Relaxed structures: amorphous La63Hf21Zr16 oxide

A learned potential made each cell by melting and quenching, and DFT then relaxed it at 0 K.

A cell of the glass, with its volume free (Hf8La24O64Zr6), relaxed in r2SCAN+rVV10:
102
Lattice="11.6025 0 0 0 11.6025 0 0 0 11.6025" pbc="T T T"
Hf 6.325 5.106 0.057
O 9.111 8.197 0.43
La 7.268 9.647 0.42
O 3.1 1.818 0.596
La 8.533 2.173 0.694
La 1.156 0.464 0.78
O 11.064 2.187 0.894
O 10.79 6.153 0.951
La 1.542 5.962 1.149
O 6.367 7.002 1.115
La 11.277 8.992 1.275
O 7.717 4.406 1.428
O 4.781 4.826 1.392
O 2.232 10.03 1.413
O 5.456 10.857 1.358
O 3.456 7.539 1.531
O 5.853 1.926 2.1
O 7.996 11.262 2.14
La 8.571 6.557 2.201
O 10.891 10.999 2.349
La 3.421 3.032 2.459
Hf 4.967 6.559 2.592
O 1.509 4.187 2.937
Hf 6.173 0.17 3.041
O 8.781 2.398 2.988
O 1.19 7.818 2.982
Hf 2.795 9.023 3.039
O 1.822 1.069 3.113
O 9.685 8.546 3.068
La 11.147 2.332 3.38
La 6.96 3.574 3.507
Zr 9.341 10.529 3.592
O 6.693 6.177 3.709
O 4.498 8.186 3.87
O 4.374 11.133 3.923
O 4.142 5.217 3.997
O 9.711 5.793 4.057
O 7.33 10.653 4.54
O 10.084 0.444 4.708
La 11.154 7.532 4.663
Zr 2.714 0.461 4.791
O 2.042 9.884 4.784
O 6.3 1.647 4.878
O 3.694 2.217 5
O 9.976 3.073 5.38
La 2.413 4.364 5.378
O 0.989 2.087 5.478
O 10.105 9.454 5.458
La 5.517 9.667 5.558
O 0.14 4.966 5.85
Zr 9.37 4.969 5.848
O 7.531 4.161 5.889
La 5.775 5.798 5.852
La 8.33 1.327 6.041
La 11.568 11.121 6.256
Hf 5.01 2.062 6.692
O 10.054 6.763 6.675
Hf 11.416 2.942 6.845
O 4.512 4.09 6.839
O 2.177 0.099 6.857
O 4.82 7.618 6.865
O 4.874 11.568 6.854
O 2.225 6.019 7.217
La 2.679 8.365 7.31
O 10.557 1.344 7.533
La 8.997 8.793 7.47
O 6.657 9.142 7.649
O 9.985 4.303 7.743
O 6.713 2.042 7.771
Zr 0.138 5.89 7.768
O 7.201 6.375 7.772
O 0.528 7.922 7.827
O 8.386 11.242 7.767
O 1.093 3.831 8.174
O 10.88 10.308 8.215
O 3.838 2.068 8.483
Zr 2.64 0.446 8.809
Hf 5.768 7.499 8.751
La 6.317 11.157 8.754
La 7.731 4.029 8.855
La 3.362 4.718 9.034
O 2.084 9.901 9.113
O 3.741 7.52 9.251
La 9.842 0.342 9.543
O 9.954 8.186 9.494
Hf 0.241 9.121 9.573
O 11.251 5.652 9.721
O 5.538 5.615 9.809
O 1.119 1.175 9.875
O 9.405 2.678 10.133
O 4.096 11.282 10.076
O 5.932 8.932 10.212
La 0.129 3.374 10.427
O 8.165 5.647 10.668
O 7.615 0.069 10.752
Zr 9.846 6.66 10.792
O 6.497 3.201 10.887
O 2.102 4.594 10.99
O 11.25 10.49 10.978
O 1.039 8.004 11.102
La 3.501 9.039 11.05
La 5.13 1.283 11.461

A cell of the glass, with its volume free (Hf8La24O64Zr6), relaxed in r2SCAN+rVV10:
102
Lattice="11.567 0 0 0 11.567 0 0 0 11.567" pbc="T T T"
O 0.726 5.538 0.105
La 7.471 3.945 0.347
O 3.381 7.475 0.308
La 0.027 8.536 0.315
O 8.337 1.518 0.502
La 8.037 8.549 0.743
La 10.652 0.635 0.957
La 3.218 9.981 1.125
Zr 10.769 4.819 1.237
Hf 4.468 2.029 1.302
O 0.067 2.953 1.303
La 2.695 5.656 1.646
O 9.962 9.831 1.59
O 7.15 6.587 1.84
O 10.01 6.728 1.853
O 1.179 0.182 2.13
O 6.065 2.97 2.113
O 4.505 0.318 2.193
O 3.197 3.248 2.307
O 8.95 4.198 2.28
O 1.432 8.918 2.415
O 7.013 9.187 2.718
O 4.405 8.702 2.831
O 0.669 5.013 3.053
Zr 8.65 6.049 3.243
La 8.033 2.06 3.262
O 4.328 6.141 3.268
Hf 5.947 7.391 3.321
O 10.091 0.774 3.433
La 1.258 2.526 3.459
La 9.06 10.081 3.736
Hf 1.027 10.544 3.686
La 5.329 10.602 3.982
O 7.4 0.095 4.263
O 6.848 5.668 4.304
La 2.786 7.832 4.416
La 4.866 3.969 4.452
O 8.647 7.794 4.476
O 2.799 10.273 4.529
O 0.547 7.441 4.729
O 9.659 5.149 4.804
O 1.053 0.675 4.899
Zr 0.028 5.447 4.991
O 6.8 2.694 5.082
O 11.215 9.882 5.106
O 5.879 8.265 5.263
O 3.182 2.605 5.43
O 0.56 3.615 5.539
O 3.163 5.713 5.707
La 10.615 0.599 6.027
O 5.031 11.556 6.082
La 7.954 4.412 6.298
Zr 7.868 8.292 6.289
O 8.532 10.294 6.332
La 2.866 0.495 6.402
Zr 0.098 8.304 6.549
La 7.097 0.695 6.671
O 9.101 2.242 6.687
O 5.495 4.39 6.898
O 2.2 8.463 6.91
O 0.347 6.192 6.959
La 4.776 6.72 7.008
La 2.238 4.057 7.134
O 7.188 6.562 7.151
O 9.739 7.958 7.316
O 0.258 1.027 7.865
O 0.242 9.82 8.142
O 7.14 8.918 8.247
O 9.256 4.879 8.265
O 2.696 11.109 8.701
O 3.391 2.249 8.75
O 3.828 5.575 8.827
O 8.752 0.533 8.948
La 9.968 2.685 8.9
Hf 2.302 8.96 8.904
La 9.375 9.824 8.932
O 5.861 0.163 8.961
La 5.31 3.624 9.04
O 0.664 3.929 8.993
O 4.243 8.289 9.023
La 11.257 5.955 9.277
La 8 6.524 9.312
Hf 0.681 11.433 9.501
O 7.524 2.801 9.604
O 1.155 7.618 9.688
Hf 5.883 9.543 9.682
Hf 4.034 0.64 9.887
Hf 7.373 0.881 10.387
O 6.275 5.332 10.351
O 0.123 1.511 10.505
Zr 4.488 6.526 10.54
O 9.599 7.87 10.466
O 10.779 10.592 10.629
O 1.72 9.974 10.743
O 7.479 10.357 10.726
O 6.215 7.89 10.769
O 4.513 10.473 10.847
La 1.666 3.22 10.93
O 5.516 1.814 11.039
O 9.616 4.647 11.109
O 3.817 4.702 11.425
O 3.009 1.317 11.484

A cell of the glass, with its volume free (Hf8La24O64Zr6), relaxed in r2SCAN+rVV10:
102
Lattice="11.6272 0 0 0 11.6272 0 0 0 11.6272" pbc="T T T"
O 1.035 0.609 0.008
O 7.735 3.162 0.111
O 1.29 3.425 0.217
O 9.795 8.679 0.152
O 8.644 5.883 0.278
O 1.7 6.575 0.269
O 3.655 0.652 0.578
O 7.12 8.631 0.759
La 11.198 4.984 0.985
La 11.262 10.486 1.038
La 5.619 2.018 1.221
O 5.613 4.792 1.218
La 5.287 7.285 1.338
O 9.347 0.598 1.581
Hf 8.764 7.66 1.62
Zr 7.734 4.593 1.66
O 1.809 9.677 1.722
Hf 3.622 10.528 1.835
La 1.943 1.927 1.865
O 10.612 6.973 2.333
O 9.538 4.226 2.51
La 1.492 7.383 2.498
O 7.376 6.415 2.596
O 5.417 0.151 2.737
O 1.104 4.926 2.741
O 4.647 9.073 2.844
O 3.946 2.641 2.978
O 7.025 3.107 2.973
O 3.841 6.499 3.176
O 8.697 8.928 3.231
O 2.875 0.165 3.309
O 0.314 1.692 3.416
La 9.337 2.047 3.549
O 11.26 10.261 3.468
La 5.106 4.505 3.769
La 6.678 10.089 3.772
Hf 4.52 1.105 4.482
O 2.244 8.51 4.485
O 8.773 11.586 4.497
La 9.781 5.815 4.607
La 1.123 3.844 4.697
Zr 4.091 7.757 4.845
Zr 9.826 9.748 4.781
La 1.097 11.583 4.815
O 10.513 3.503 5.026
O 6.022 0.084 5.425
O 4.937 2.796 5.507
O 5.584 8.889 5.54
O 4.879 5.912 5.64
O 7.783 5.922 5.65
O 10.042 7.908 5.65
O 0.361 5.858 5.768
O 8.333 2.293 5.943
O 3.284 0.414 5.955
La 0.828 8.085 6.303
O 8.216 9.923 6.252
O 11.408 10.238 6.268
O 0.627 1.991 6.414
Zr 7.891 0.317 6.452
O 2.459 4.322 6.675
La 7.001 4.161 6.805
O 3.277 7.632 6.816
Hf 10.271 2.561 6.859
La 7.873 7.773 7.194
Hf 3.733 5.665 7.307
O 9.693 4.446 7.4
O 9.673 0.672 7.455
La 4.884 10.282 7.452
La 2.798 2.088 7.57
O 6.678 0.202 8.143
La 0.49 5.133 8.138
O 5.018 4.535 8.272
O 0.451 7.614 8.537
La 11.102 10.865 8.558
O 7.6 5.848 8.677
O 6.386 8.987 8.696
O 10.947 2.833 8.82
O 7.341 2.933 8.903
O 2.962 10.021 8.88
O 2.595 5.949 8.989
O 9.443 8.771 8.993
O 1.35 0.697 9.115
O 4.193 0.758 9.16
O 1.873 3.379 9.348
Hf 6.061 1.567 9.551
La 9.176 4.324 9.728
Hf 10.806 7.893 10.125
La 2.62 8.072 10.096
O 10.932 5.841 10.204
Hf 0.535 2.216 10.337
La 6.147 5.074 10.255
La 7.681 9.783 10.392
Zr 2.851 11.41 10.393
O 9.715 11.498 10.442
O 0.464 9.405 10.539
O 5.008 2.931 10.686
O 4.558 6.652 10.86
La 2.994 4.712 10.958
O 6.933 0.592 11.062
O 10.405 2.758 11.343
Zr 8.927 1.366 11.515
O 3.757 9.8 11.501

A cell of the glass, with its volume free (Hf8La24O64Zr6), relaxed in r2SCAN+rVV10:
102
Lattice="11.5305 0 0 0 11.5305 0 0 0 11.5305" pbc="T T T"
La 2.111 1.13 0.038
La 5.184 2.99 0.089
O 7.515 2.89 0.329
La 1.946 8.453 0.558
O 5.17 8.478 0.715
Hf 4.632 6.432 0.951
La 10.397 10.508 0.976
O 1.249 3.396 1.092
O 0.446 6.529 1.152
O 2.797 10.68 1.242
O 8.964 7.092 1.322
La 7.905 4.922 1.471
Hf 7.314 8.447 1.542
O 8.672 0.521 1.618
O 4.025 1.793 1.605
O 0.478 0.536 1.812
La 10.741 2.608 1.824
O 4.165 4.49 1.926
La 4.898 11.142 2.134
O 6.425 6.713 2.185
O 3.422 7.044 2.514
O 0.641 9.332 2.515
La 1.726 5.228 2.742
O 8.984 9.216 2.7
O 8.546 3.36 3.014
O 6.563 9.708 2.969
O 10.854 4.818 3.133
Hf 1.657 11.05 3.107
La 10.586 7.381 3.317
Hf 4.16 2.865 3.538
La 7.953 1.3 3.706
O 5.563 1.406 3.713
O 2.558 1.396 3.822
O 3.426 10.311 4.001
O 10.687 2.182 4.143
O 5.528 4.359 4.216
La 5.177 6.607 4.166
Hf 7.982 9.576 4.5
O 0.984 6.863 4.627
Zr 9.721 3.954 4.686
O 8.978 5.895 4.705
O 1.906 4.283 4.824
O 0.65 11.026 4.858
O 9.072 11.224 5.138
O 7.126 7.87 5.204
O 9.741 8.656 5.355
La 2.282 8.725 5.528
La 1.007 2.063 5.575
O 4.02 2.726 5.614
O 6.592 10.726 5.62
La 4.362 0.385 5.7
O 8.242 2.693 5.697
O 4.225 7.365 6.112
Zr 10.718 10.567 6.245
O 11.068 3.993 6.304
Zr 1.007 5.518 6.265
La 6.306 3.861 6.352
Hf 8.853 6.983 6.406
La 5.82 8.909 7.008
O 10.655 6.469 7.144
O 1.704 7.209 7.24
O 0.935 9.844 7.202
O 3.746 10.066 7.183
La 7.891 0.749 7.32
O 10.623 0.773 7.293
O 2.409 0.948 7.262
O 5.848 1.781 7.363
O 8.099 5.28 7.424
O 2.148 4.634 7.796
O 7.771 7.954 7.829
O 9.868 9.712 7.925
La 3.626 2.797 8.093
O 5.22 4.867 8.298
Hf 2.329 10.798 8.527
La 10.083 4.435 8.633
La 3.5 6.65 8.556
La 0.102 8.203 8.715
O 6.879 10.446 8.691
O 8.75 1.937 9.217
O 5.398 7.852 9.18
Hf 10.723 1.102 9.4
O 0.126 2.883 9.378
La 6.992 6.156 9.383
Zr 8.485 9.362 9.379
O 2.415 8.962 9.627
O 3.597 0.139 9.832
O 0.054 6.011 9.786
O 9.241 7.496 9.816
O 0.808 11.477 9.809
O 9.34 11.039 10.237
O 3.244 2.985 10.371
La 5.199 10.002 10.356
La 1.549 4.54 10.691
O 9.323 4.986 11.03
O 3.143 6.378 11.115
Zr 8.127 1.124 11.241
O 11.279 8.688 11.18
O 7.585 9.233 11.288
O 10.36 1.47 11.384
O 6.011 5.33 11.425
Zr 10.357 6.726 11.359
O 6.192 0.449 11.486

A cell of the glass, with its volume free (Hf8La24O64Zr6), relaxed in r2SCAN+rVV10:
102
Lattice="11.5745 0 0 0 11.5745 0 0 0 11.5745" pbc="T T T"
La 5.5 7.861 0.116
O 0.746 9.796 0.058
O 3.735 9.889 0.1
La 8.557 11.107 0.185
La 8.582 5.897 0.292
La 10.838 2.686 0.867
O 0.968 6.9 1.032
Hf 4.909 11.286 1.046
O 3.693 6.5 1.396
La 7.172 2.625 1.533
O 2.162 3.678 1.459
La 10.691 8.6 1.463
O 9.037 4.117 1.613
La 2.56 8.776 1.629
O 5.006 3.648 1.719
O 6.707 6.644 1.881
O 9.043 1.245 2.019
Zr 1.913 5.521 2.148
O 5.581 9.661 2.055
O 2.796 11.525 2.197
O 9.372 7.008 2.322
O 9.066 10.066 2.33
O 5.56 0.94 2.516
La 3.474 2.228 2.848
La 5.267 5.476 3.122
O 0.49 9.452 3.106
La 7.407 8.54 3.173
O 0.34 5.248 3.355
O 7.269 3.846 3.58
O 0.164 0.991 3.797
La 9.498 5.279 3.821
La 9.352 0.184 3.942
O 3.14 9.456 3.903
Hf 1.589 10.93 3.905
O 2.796 6.301 3.962
O 5.502 7.512 4.448
O 2.271 3.55 4.582
La 5.074 11.337 4.576
O 7.235 10.581 4.825
O 5.198 2.338 4.924
O 2.695 0.84 4.971
O 8.216 7.508 5.128
Zr 0.817 2.298 5.226
Hf 3.621 7.97 5.218
Zr 1.214 5.501 5.3
O 8.093 1.541 5.541
Hf 6.979 3.236 5.465
O 11.175 3.809 5.572
O 5.549 4.93 5.623
O 10.977 6.408 5.655
O 0.988 10.366 5.733
O 8.142 4.948 5.83
La 10.986 8.712 5.917
Hf 6.683 6.588 6.031
O 1.959 7.313 6.223
O 3.951 9.702 6.334
O 9.59 10.828 6.506
La 3.996 3.331 6.694
Zr 7.575 11.393 6.741
O 5.591 0.311 6.897
O 4.804 7.382 6.886
O 2.073 4.615 6.991
O 0.778 1.574 7.083
La 2.537 11.444 7.246
La 9.849 5.113 7.464
O 6.825 3.302 7.712
O 6.996 9.679 7.922
O 7.312 6.576 7.966
Zr 5.041 9.228 8.041
O 10.624 8.383 8.108
La 10.529 0.434 8.341
O 10.113 2.835 8.391
La 2.915 6.486 8.398
O 8.008 0.81 8.557
O 3.248 1.949 8.573
O 4.485 4.697 8.708
O 0.098 5.48 8.759
La 1.007 3.267 8.937
O 0.939 10.705 8.882
Zr 6.437 5.012 9.041
O 4.024 10.702 8.992
La 8.519 8.399 9.169
La 5.414 1.046 9.304
Hf 8.334 2.691 9.385
O 4.749 7.898 9.468
O 8.498 4.75 9.571
O 1.532 7.731 9.792
Hf 0.097 9.103 9.775
O 9.893 10.291 10.003
O 6.452 3.029 10.36
O 2.186 4.995 10.354
O 0.515 1.691 10.613
Hf 0.462 6.105 10.654
La 2.142 0.04 10.847
O 10.474 7.526 10.768
O 6.175 5.688 10.896
O 9.062 1.841 11.013
La 4.084 3.927 11.201
O 7.764 8.55 11.314
O 6.399 11.562 11.322
O 10.948 4.633 11.38
O 4.018 1.354 11.509

A cell of the glass, with its volume free (Hf8La24O64Zr6), relaxed in r2SCAN+rVV10:
102
Lattice="11.6446 0 0 0 11.6446 0 0 0 11.6446" pbc="T T T"
O 7.1 10.489 0.069
O 7.542 7.792 0.294
O 9.559 0.249 0.43
O 4.679 9.151 0.491
O 0.535 0.652 0.645
O 1.517 6.309 0.592
O 10.38 5.767 0.72
O 6.711 1.43 0.792
O 10.87 2.987 0.76
O 2.553 3.7 0.826
O 3.675 0.312 0.894
Zr 0.714 4.484 1.023
O 1.836 9.576 1.05
O 4.321 6.206 1.292
La 6.647 5.887 1.371
La 9.09 9.531 1.456
O 8.38 4.144 1.745
O 5.54 3.644 1.756
Hf 10.583 1.163 1.98
La 5.565 10.979 1.96
La 3.007 7.919 2.29
O 10.998 8.067 2.411
La 1.871 11.502 2.405
Zr 7.158 2.635 2.465
Hf 10.169 6.333 2.648
O 8.37 7.132 2.754
O 10.842 10.997 2.815
O 0.427 4.99 2.879
La 3.772 4.538 2.973
O 8.917 1.598 3.081
O 7.487 10.156 3.081
O 0.198 1.99 3.346
O 4.714 9.002 3.441
O 6.105 1.221 3.549
O 3.055 2.301 3.632
O 5.75 5.894 3.845
O 2.525 6.282 4.049
O 2.037 9.456 4.01
La 6.79 8.154 4.203
O 3.893 11.576 4.264
O 7.47 3.616 4.479
O 10.28 5.562 4.561
La 9.897 3.17 4.811
La 11.345 9.72 4.805
Hf 1.541 2.048 4.874
Zr 4.72 1.718 4.982
Zr 0.887 5.746 5.006
La 7.881 11.586 4.962
Zr 3.717 9.845 5.105
O 0.931 0.247 5.349
O 4.628 3.77 5.306
Zr 6.345 4.895 5.542
O 0.098 7.484 5.633
O 0.672 3.641 5.665
O 7.308 6.692 5.905
O 9.007 9.586 5.883
O 5.642 9.552 5.983
O 9.26 1.318 6.145
O 6.111 1.019 6.282
O 3.064 1.781 6.441
La 9.503 6.473 6.651
O 1.715 5.719 6.897
O 9.737 4.136 7.006
O 2.982 9.965 7.037
O 0.081 9.941 7.144
O 5.058 5.821 7.46
O 6.737 3.859 7.555
La 3.486 4.131 7.58
La 1.43 0.118 7.696
La 1.318 7.995 7.736
La 6.033 7.99 7.732
La 8.341 2.262 8.017
La 5.042 11.589 8.08
La 9.684 9.8 8.286
La 0.08 4.031 8.435
O 7.846 6.338 8.408
O 10.727 7.532 8.493
O 0.09 1.744 9.061
Hf 6.384 5.116 9.144
O 7.611 8.915 9.206
O 6.633 0.967 9.367
O 2.07 4.553 9.406
O 4.979 9.666 9.367
O 9.365 0.082 9.462
O 3.415 0.719 9.51
O 4.767 4.066 9.832
O 0.579 10.695 9.842
O 10.329 4.8 9.99
O 5.586 6.909 10.019
O 2.18 8.023 9.957
La 9.069 6.976 10.244
Hf 11.129 0.523 10.532
O 8.761 2.402 10.473
La 3.355 6.017 10.746
La 3.04 10.313 10.745
O 7.571 4.985 10.843
Hf 6.211 8.845 10.833
Hf 7.83 0.596 10.929
O 9.994 9.037 11.025
La 4.243 2.307 11.408
Hf 9.303 3.981 11.513
La 0.383 8.216 11.517
